Relaxed structures from a DFT study of the surface groups on GaAs(100)-(2×2), ending in As-S pairs

They can include metastable forms, forms that only their symmetry keeps from distorting, and reference structures, such as a clean host or a free molecule. Many lattices were held, and may come from another functional. Learned potentials proposed many of the starting structures, and made any amorphous part.

A slab (36 As, 32 Ga, 4 H and 4 S atoms), relaxed in r2SCAN+rVV10 with the first 36 atoms held:
76
Lattice="11.2952 0 0 0 11.2952 0 0 0 23" pbc="T T F"
H 3.928 4 4.75
H 10.191 4.471 4.75
H 9.575 9.648 4.75
H 4.544 10.119 4.75
As 6.583 0.917 5.796
As 1.889 1.906 5.796
As 0.935 6.565 5.796
As 7.536 7.554 5.796
As 3.643 3.648 6.192
As 10.476 4.823 6.192
As 9.291 9.296 6.192
As 4.828 10.471 6.192
Ga 2.82 0.202 7.32
Ga 5.652 2.622 7.32
Ga 0.201 2.829 7.339
Ga 2.623 5.642 7.339
Ga 8.467 5.849 7.32
Ga 0.004 8.27 7.32
Ga 5.848 8.477 7.339
Ga 8.271 11.29 7.339
As 9.883 1.412 8.65
As 7.059 4.236 8.61
As 4.236 7.059 8.65
As 1.412 9.883 8.61
As 4.236 1.412 8.871
As 1.412 4.236 8.909
As 9.883 7.059 8.871
As 7.059 9.883 8.909
Ga 0 0 10.182
Ga 5.648 0 10.182
Ga 2.824 2.824 10.182
Ga 8.471 2.824 10.182
Ga 0 5.648 10.182
Ga 5.648 5.648 10.182
Ga 2.824 8.471 10.182
Ga 8.471 8.471 10.182
As 1.457 1.358 11.596
As 7.014 1.465 11.596
As 4.302 4.177 11.595
As 9.818 4.294 11.594
As 7.105 7.006 11.596
As 1.367 7.112 11.596
As 9.95 9.825 11.595
As 4.17 9.942 11.594
Ga 8.494 0 12.836
Ga 11.273 2.823 12.836
Ga 2.847 5.647 12.836
Ga 5.626 8.471 12.836
Ga 5.662 2.833 13.181
Ga 8.457 5.637 13.18
Ga 0.014 8.481 13.18
Ga 2.81 11.285 13.18
As 1.414 4.234 14.144
As 7.062 9.881 14.145
As 9.883 1.413 14.177
As 4.235 7.06 14.177
As 4.236 1.411 14.664
As 7.06 4.236 14.697
As 9.883 7.059 14.664
As 1.412 9.883 14.697
Ga 11.181 0.233 15.828
Ga 8.588 2.591 15.831
Ga 2.592 2.94 15.808
Ga 0.234 5.53 15.806
Ga 5.534 5.881 15.828
Ga 2.94 8.239 15.831
Ga 8.24 8.588 15.808
Ga 5.882 11.177 15.806
S 10.435 3.692 16.981
S 3.687 4.779 16.979
S 4.787 9.34 16.981
S 9.335 10.427 16.979
As 7.683 0.777 17.332
As 0.791 2.046 17.333
As 2.035 6.424 17.332
As 6.438 7.693 17.333

A slab (36 As, 32 Ga, 4 H and 4 S atoms), relaxed in rev-vdW-DF2 with the first 36 atoms held:
76
Lattice="11.2952 0 0 0 11.2952 0 0 0 23" pbc="T T F"
H 3.928 4 4.75
H 10.191 4.471 4.75
H 9.575 9.648 4.75
H 4.544 10.119 4.75
As 6.583 0.917 5.796
As 1.889 1.906 5.796
As 0.935 6.565 5.796
As 7.536 7.554 5.796
As 3.643 3.648 6.192
As 10.476 4.823 6.192
As 9.291 9.296 6.192
As 4.828 10.471 6.192
Ga 2.82 0.202 7.32
Ga 5.652 2.622 7.32
Ga 0.201 2.829 7.339
Ga 2.623 5.642 7.339
Ga 8.467 5.849 7.32
Ga 0.004 8.27 7.32
Ga 5.848 8.477 7.339
Ga 8.271 11.29 7.339
As 9.883 1.412 8.65
As 7.059 4.236 8.61
As 4.236 7.059 8.65
As 1.412 9.883 8.61
As 4.236 1.412 8.871
As 1.412 4.236 8.909
As 9.883 7.059 8.871
As 7.059 9.883 8.909
Ga 0 0 10.182
Ga 5.648 0 10.182
Ga 2.824 2.824 10.182
Ga 8.471 2.824 10.182
Ga 0 5.648 10.182
Ga 5.648 5.648 10.182
Ga 2.824 8.471 10.182
Ga 8.471 8.471 10.182
As 1.458 1.359 11.631
As 7.016 1.46 11.631
As 4.307 4.171 11.626
As 9.816 4.299 11.626
As 7.105 7.007 11.631
As 1.369 7.108 11.63
As 9.954 9.818 11.626
As 4.168 9.946 11.626
Ga 11.269 2.824 12.9
Ga 2.853 5.643 12.9
Ga 5.621 8.472 12.9
Ga 8.5 11.29 12.9
Ga 5.667 2.831 13.243
Ga 8.455 5.635 13.243
Ga 0.02 8.479 13.243
Ga 2.807 11.283 13.243
As 1.416 4.231 14.24
As 7.063 9.878 14.241
As 9.884 1.409 14.277
As 4.237 7.057 14.277
As 4.238 1.408 14.749
As 9.886 7.056 14.749
As 7.063 4.231 14.787
As 1.416 9.878 14.787
Ga 2.59 2.926 15.933
Ga 0.24 5.537 15.931
Ga 8.238 8.573 15.933
Ga 5.888 11.184 15.931
Ga 11.193 0.233 15.957
Ga 8.579 2.582 15.961
Ga 5.546 5.881 15.958
Ga 2.931 8.23 15.961
S 10.427 3.7 17.13
S 3.698 4.764 17.129
S 4.78 9.348 17.131
S 9.346 10.411 17.129
As 7.684 0.77 17.498
As 0.793 2.044 17.496
As 2.036 6.418 17.498
As 6.441 7.692 17.496

A slab (36 As, 32 Ga, 4 H and 4 S atoms), relaxed in PBEsol with the first 36 atoms held:
76
Lattice="11.2952 0 0 0 11.2952 0 0 0 23" pbc="T T F"
H 3.928 4 4.75
H 10.191 4.471 4.75
H 9.575 9.648 4.75
H 4.544 10.119 4.75
As 6.583 0.917 5.796
As 1.889 1.906 5.796
As 0.935 6.565 5.796
As 7.536 7.554 5.796
As 3.643 3.648 6.192
As 10.476 4.823 6.192
As 9.291 9.296 6.192
As 4.828 10.471 6.192
Ga 2.82 0.202 7.32
Ga 5.652 2.622 7.32
Ga 0.201 2.829 7.339
Ga 2.623 5.642 7.339
Ga 8.467 5.849 7.32
Ga 0.004 8.27 7.32
Ga 5.848 8.477 7.339
Ga 8.271 11.29 7.339
As 9.883 1.412 8.65
As 7.059 4.236 8.61
As 4.236 7.059 8.65
As 1.412 9.883 8.61
As 4.236 1.412 8.871
As 1.412 4.236 8.909
As 9.883 7.059 8.871
As 7.059 9.883 8.909
Ga 0 0 10.182
Ga 5.648 0 10.182
Ga 2.824 2.824 10.182
Ga 8.471 2.824 10.182
Ga 0 5.648 10.182
Ga 5.648 5.648 10.182
Ga 2.824 8.471 10.182
Ga 8.471 8.471 10.182
As 1.46 1.356 11.602
As 7.012 1.466 11.602
As 4.307 4.172 11.599
As 9.814 4.299 11.599
As 7.107 7.003 11.602
As 1.365 7.113 11.602
As 9.955 9.82 11.6
As 4.166 9.947 11.599
Ga 8.497 -0.001 12.84
Ga 11.271 2.823 12.84
Ga 2.85 5.647 12.841
Ga 5.623 8.471 12.84
Ga 5.665 2.833 13.195
Ga 8.454 5.636 13.195
Ga 0.018 8.481 13.195
Ga 2.806 11.284 13.194
As 9.881 1.414 14.188
As 1.415 4.233 14.151
As 4.234 7.062 14.188
As 7.062 9.88 14.151
As 4.235 1.411 14.676
As 7.059 4.236 14.714
As 9.883 7.059 14.676
As 1.412 9.883 14.714
Ga 11.183 0.239 15.846
Ga 2.588 2.937 15.822
Ga 0.24 5.532 15.819
Ga 5.535 5.887 15.846
Ga 8.235 8.584 15.822
Ga 5.887 11.18 15.819
Ga 8.584 2.587 15.85
Ga 2.936 8.235 15.85
S 10.437 3.694 16.991
S 3.686 4.779 16.99
S 4.79 9.342 16.991
S 9.333 10.427 16.99
As 7.692 0.764 17.353
As 0.781 2.058 17.354
As 2.045 6.411 17.353
As 6.428 7.706 17.354
